Relaxed surfaces of GdRu2Si2 (I4/mmm)

Miller indices refer to the conventional cell with roughly a = 4.2 Å, c = 9.6 Å. A slab's termination, or an adsorbate's site, needn't be the most stable one. Unless it was free, the lattice is the bulk crystal's, which may come from another functional.

A (001) slab (4 Gd, 8 Ru and 8 Si atoms, net moment 28 μB), relaxed in RPBE:
20
Lattice="5.9576 0 0 0 5.9576 0 0 0 25.1118" pbc="T T F"
Gd 0 0 8.099
Si 2.979 0 8.998
Si 0 2.979 8.998
Ru 1.511 1.511 10.126
Ru 4.447 1.511 10.126
Ru 1.511 4.447 10.126
Ru 4.447 4.447 10.126
Si 0 0 11.24
Si 2.979 2.979 11.317
Gd 2.979 0 12.556
Gd 0 2.979 12.556
Si 0 0 13.794
Si 2.979 2.979 13.871
Ru 1.468 1.468 14.985
Ru 4.489 1.468 14.985
Ru 1.468 4.489 14.985
Ru 4.489 4.489 14.985
Si 2.979 0 16.114
Si 0 2.979 16.114
Gd 2.979 2.979 17.013

A (001) slab with CO added as an adsorbate (1 C, 8 Gd, 1 O, 16 Ru and 16 Si atoms, net moment 55.9 μB), relaxed in RPBE with the first 22 atoms held:
42
Lattice="5.9576 5.9576 0 -5.9576 5.9576 0 0 0 25.1118" pbc="T T F"
Gd 0 0 6.849
Gd 0 5.958 6.849
Si 0 2.979 7.748
Si -2.979 5.958 7.748
Si 2.979 5.958 7.748
Si 0 8.936 7.748
Ru -1.511 1.511 8.876
Ru 1.511 1.511 8.876
Ru -4.447 4.447 8.876
Ru -1.511 4.447 8.876
Ru 1.511 4.447 8.876
Ru 4.447 4.447 8.876
Ru -1.511 7.468 8.876
Ru 1.511 7.468 8.876
Si 0 0 9.99
Si 0 5.958 9.99
Si -2.979 2.979 10.067
Si 2.979 2.979 10.067
Gd 0 2.979 11.306
Gd -2.979 5.958 11.306
Gd 2.979 5.958 11.306
Gd 0 8.936 11.306
Si -0.002 0.043 12.555
Si -2.956 2.979 12.633
Si 2.947 2.981 12.623
Si -0.002 5.917 12.556
Ru -4.471 4.506 13.708
Ru 4.465 4.503 13.691
Ru -1.493 7.416 13.691
Ru 1.486 7.413 13.71
Ru -1.476 1.477 13.763
Ru -1.476 4.483 13.762
Ru 1.476 4.485 13.757
Ru -4.481 7.432 13.756
Si -0.007 8.939 14.698
Si 0.007 2.98 14.862
Si -2.978 5.961 14.867
Si 2.98 5.955 14.869
Gd -2.686 8.933 15.915
Gd 2.695 8.935 15.905
C 0.218 8.933 16.75
O -0.769 8.93 17.515

A (001) slab with CO added as an adsorbate (1 C, 8 Gd, 1 O, 16 Ru and 16 Si atoms, net moment 56 μB), relaxed in RPBE with the first 22 atoms held:
42
Lattice="5.9576 5.9576 0 -5.9576 5.9576 0 0 0 25.1118" pbc="T T F"
Gd 0 0 6.849
Gd 0 5.958 6.849
Si 0 2.979 7.748
Si -2.979 5.958 7.748
Si 2.979 5.958 7.748
Si 0 8.936 7.748
Ru -1.511 1.511 8.876
Ru 1.511 1.511 8.876
Ru -4.447 4.447 8.876
Ru -1.511 4.447 8.876
Ru 1.511 4.447 8.876
Ru 4.447 4.447 8.876
Ru -1.511 7.468 8.876
Ru 1.511 7.468 8.876
Si 0 0 9.99
Si 0 5.958 9.99
Si -2.979 2.979 10.067
Si 2.979 2.979 10.067
Gd 0 2.979 11.306
Gd -2.979 5.958 11.306
Gd 2.979 5.958 11.306
Gd 0 8.936 11.306
Si 0.002 0.003 12.54
Si 2.976 2.976 12.617
Si 0.005 5.964 12.555
Si 2.973 8.93 12.635
Ru -1.469 1.468 13.748
Ru 1.465 1.465 13.711
Ru -4.49 4.489 13.748
Ru -1.469 4.489 13.74
Ru 1.468 4.486 13.727
Ru 4.488 4.488 13.703
Ru -1.471 7.426 13.728
Ru 1.469 7.426 13.775
Si 0.02 2.974 14.848
Si -2.984 5.978 14.848
Si 2.989 5.929 14.859
Si -0.028 8.947 14.86
Gd -2.975 2.984 15.762
Gd 3.037 3.038 15.859
C 4.433 4.47 17.464
O 5.086 5.132 18.158
